Relaxed point defects in Ga11AlO18 (Cm)

Each is one defect in a periodic cell, named by the atoms that it adds and removes. Nearby atoms may have rearranged, and its site needn't be the most stable one. Unless it was free, the lattice is the bulk crystal's, which may come from another functional.

One interstitial H atom (Al4Ga44HO72, charge +1), relaxed in r2SCAN+rVV10:
121
Lattice="-1.375 9.0714 5.6129 -1.375 -9.0714 5.6129 10.8067 0 5.6172" pbc="T T T"
O -0.264 -1.445 1.385
O -0.246 1.457 1.391
Al 0.712 0.001 1.652
O 1.209 -3.012 3.406
O 1.172 0.009 3.365
O 1.208 3.022 3.422
Ga 3.95 1.458 3.924
Ga 4.021 -1.515 3.953
O 5.008 0.008 4.24
Ga 0.83 -4.528 4.554
Ga 0.822 -1.498 4.557
Ga 6.912 0.003 4.577
Ga 0.797 1.502 4.563
Ga 0.798 4.538 4.571
O 2.708 -4.534 5.259
O 2.699 -1.495 5.264
O 8.79 0.01 5.268
O 2.685 1.517 5.271
O 2.69 4.529 5.275
H 4.742 3.054 5.513
O 0.652 -6.048 5.939
O 0.66 -3.016 5.947
O 6.749 1.537 5.947
O 6.735 -1.504 5.956
O 0.61 0.007 5.999
O 0.625 3.023 5.954
O 0.651 6.048 5.953
Ga 2.536 -6.038 6.614
Ga 2.542 -3.017 6.636
Ga 8.626 -1.501 6.659
Ga 2.514 -0.001 6.65
Ga 8.655 1.505 6.661
Ga 2.471 3.032 6.662
Ga 2.54 6.05 6.651
O 4.521 3.078 6.841
O 4.439 -5.987 7.028
O -1.657 -4.535 6.99
O 4.45 -3.083 6.998
O -1.636 -1.458 7.001
O 4.427 0.004 6.984
O -1.644 1.448 6.999
O -1.68 4.543 6.982
O 4.463 5.986 6.998
Ga -0.659 -6.059 7.265
Al 5.41 -4.534 7.268
Ga -0.664 -3.007 7.261
Ga 5.412 -1.531 7.265
Al -0.674 -0.002 7.265
Ga 5.467 1.484 7.294
Ga -0.703 3.011 7.265
Al 5.461 4.569 7.283
Ga -0.681 6.067 7.258
O 2.177 -7.536 7.785
O 2.143 -4.544 7.781
O 8.24 -3.01 7.811
O 2.173 -1.517 7.801
O 8.216 0.009 7.807
O 2.192 1.526 7.801
O 8.248 3.019 7.799
O 2.175 4.534 7.803
O 2.174 7.556 7.801
O 5.861 -7.538 9.035
O 5.831 -4.541 8.988
O -0.158 -3.029 9.027
O 5.9 -1.515 9.032
O -0.211 -0.005 8.975
O 5.912 1.528 9.047
O -0.178 3.02 9.02
O 5.857 4.528 8.989
O 5.902 7.564 9.032
Ga 2.557 -4.465 9.527
Ga 8.77 -6.045 9.569
Ga 8.737 -3.017 9.573
Ga 2.648 -1.492 9.566
Ga 8.723 0.001 9.567
Ga 2.65 1.515 9.571
Ga 8.718 3.027 9.569
Ga 2.651 4.543 9.567
Ga 8.723 6.049 9.572
O 3.648 3.027 9.828
O 9.72 4.537 9.846
O 9.743 -4.524 9.851
O 3.624 -3.021 9.858
O 9.73 -1.505 9.856
O 3.649 0.01 9.854
O 9.715 1.517 9.855
O 3.642 6.053 9.864
O 3.549 -6.036 10.042
Ga 5.625 -6.028 10.177
Ga 5.531 -3.025 10.186
Ga -0.553 -1.507 10.172
Ga 5.54 -0.003 10.199
Ga -0.551 1.497 10.168
Ga 5.536 3.041 10.208
Ga 5.535 6.049 10.187
O 7.447 -6.037 10.885
O 7.409 -3.036 10.881
O 1.325 -1.507 10.875
O 7.409 -0.001 10.886
O 1.326 1.507 10.872
O 7.405 3.037 10.892
O 7.4 6.043 10.883
O 5.334 -4.544 11.604
O 5.36 -1.518 11.568
O -0.756 0 11.611
O 5.359 1.522 11.574
O 5.314 4.535 11.62
Ga 1.143 -0.005 12.25
Ga 7.254 -4.529 12.276
Ga 7.253 -1.508 12.273
Ga 7.25 1.504 12.278
Ga 7.223 4.542 12.281
O 3.042 0.002 12.593
Ga 4.038 -1.52 12.88
Ga 4.031 1.526 12.872
O 6.861 -3.02 13.42
O 6.843 -0.002 13.424
O 6.876 3.018 13.428
Ga 7.361 -0.002 15.18
O 8.354 -1.517 15.47
O 8.363 1.505 15.473

One interstitial H atom (Al4Ga44HO72, charge -1), loosely relaxed in r2SCAN+rVV10:
121
Lattice="-1.375 9.0714 5.6129 -1.375 -9.0714 5.6129 10.8067 0 5.6172" pbc="T T T"
O -0.229 -1.447 1.368
O -0.256 1.45 1.392
Al 0.713 0.005 1.658
O 1.288 -3.002 3.403
O 1.139 -0.016 3.374
O 1.178 3.01 3.404
Ga 3.995 -1.518 3.947
Ga 4.007 1.492 3.961
O 5.008 -0.015 4.232
O -0.889 -4.536 4.302
Ga 0.92 -4.536 4.557
Ga 0.787 -1.528 4.565
Ga 6.911 -0.002 4.564
Ga 0.802 1.493 4.56
Ga 0.828 4.535 4.551
O 2.738 -4.536 5.274
O 2.688 -1.495 5.265
O 8.794 0.003 5.256
O 2.677 1.496 5.261
O 2.699 4.535 5.255
O 6.742 -1.505 5.935
O 0.643 3.02 5.944
O 0.644 6.049 5.944
O 0.689 -6.064 5.978
O 0.69 -3.009 5.979
O 0.603 -0.016 5.996
O 6.714 1.492 5.958
Ga 8.662 -1.486 6.618
Ga 2.512 -0.007 6.642
Ga 2.525 3.027 6.642
Ga 2.526 6.042 6.641
Ga 2.544 -6.057 6.667
Ga 2.544 -3.016 6.667
Ga 8.62 1.51 6.669
O 4.455 -6.013 6.968
O -1.68 -4.537 6.988
O 4.455 -3.06 6.968
O -1.631 -1.453 7.005
O 4.416 -0.008 6.981
O -1.605 1.445 6.981
O 4.438 3.082 7.004
O -1.66 4.535 6.997
O 4.439 5.987 7.004
Ga -0.677 -6.061 7.24
Ga -0.676 -3.012 7.24
Al 5.376 -4.537 7.254
Ga 5.436 -1.522 7.255
Al -0.663 -0.007 7.27
Ga 5.397 1.525 7.263
Ga -0.672 3.007 7.277
Al 5.401 4.534 7.276
Ga -0.671 6.063 7.277
O 8.311 -2.954 7.729
O 2.159 -7.564 7.812
O 2.185 -4.536 7.818
O 2.159 -1.508 7.812
O 8.242 -0.002 7.801
O 2.166 1.512 7.79
O 8.238 3.017 7.831
O 2.14 4.534 7.796
O 2.166 7.557 7.789
O 5.897 -7.554 9.027
O 5.641 -4.537 8.99
O -0.197 -3.012 9.017
O 5.897 -1.519 9.027
O -0.237 0.013 8.986
O 5.899 1.511 9.02
O -0.088 3.001 9.016
O 5.835 4.535 8.985
O 5.899 7.558 9.02
H 7.746 -4.536 9.282
Ga 8.667 -5.884 9.548
Ga 8.667 -3.189 9.548
Ga 2.662 4.535 9.548
Ga 2.681 -4.536 9.579
Ga 2.632 -1.493 9.574
Ga 8.747 -0.074 9.56
Ga 2.621 1.517 9.561
Ga 8.749 3.012 9.577
Ga 8.749 6.058 9.577
O 9.696 -1.616 9.848
O 3.633 0.013 9.845
O 3.635 3.015 9.845
O 3.635 6.055 9.845
O 3.613 -6.079 9.903
O 3.613 -2.994 9.903
O 9.716 1.475 9.856
O 9.739 4.535 9.861
Ga 5.527 -6.05 10.199
Ga 5.527 -3.024 10.199
Ga -0.573 -1.495 10.174
Ga 5.536 0 10.178
Ga -0.588 1.526 10.178
Ga 5.538 3.026 10.178
Ga 5.538 6.043 10.179
O 1.301 -1.498 10.874
O 7.419 -0.006 10.869
O 1.313 1.493 10.878
O 7.407 3.039 10.851
O 7.407 6.03 10.851
O 7.378 -6.099 10.955
O 7.377 -2.975 10.956
O 5.366 1.504 11.548
O 5.305 -4.537 11.632
O 5.34 -1.494 11.571
O -0.772 0.014 11.609
O 5.306 4.535 11.622
Ga 7.286 1.483 12.232
Ga 7.211 -4.537 12.282
Ga 7.245 -1.511 12.282
Ga 1.136 0.005 12.255
Ga 7.222 4.535 12.276
O 3.041 0.005 12.593
Ga 4.022 -1.526 12.876
Ga 4.06 1.519 12.868
O 6.936 2.953 13.341
O 6.863 -3.02 13.443
O 6.867 -0.001 13.414
Ga 7.372 0.072 15.173
O 8.341 -1.477 15.469
O 8.321 1.614 15.461
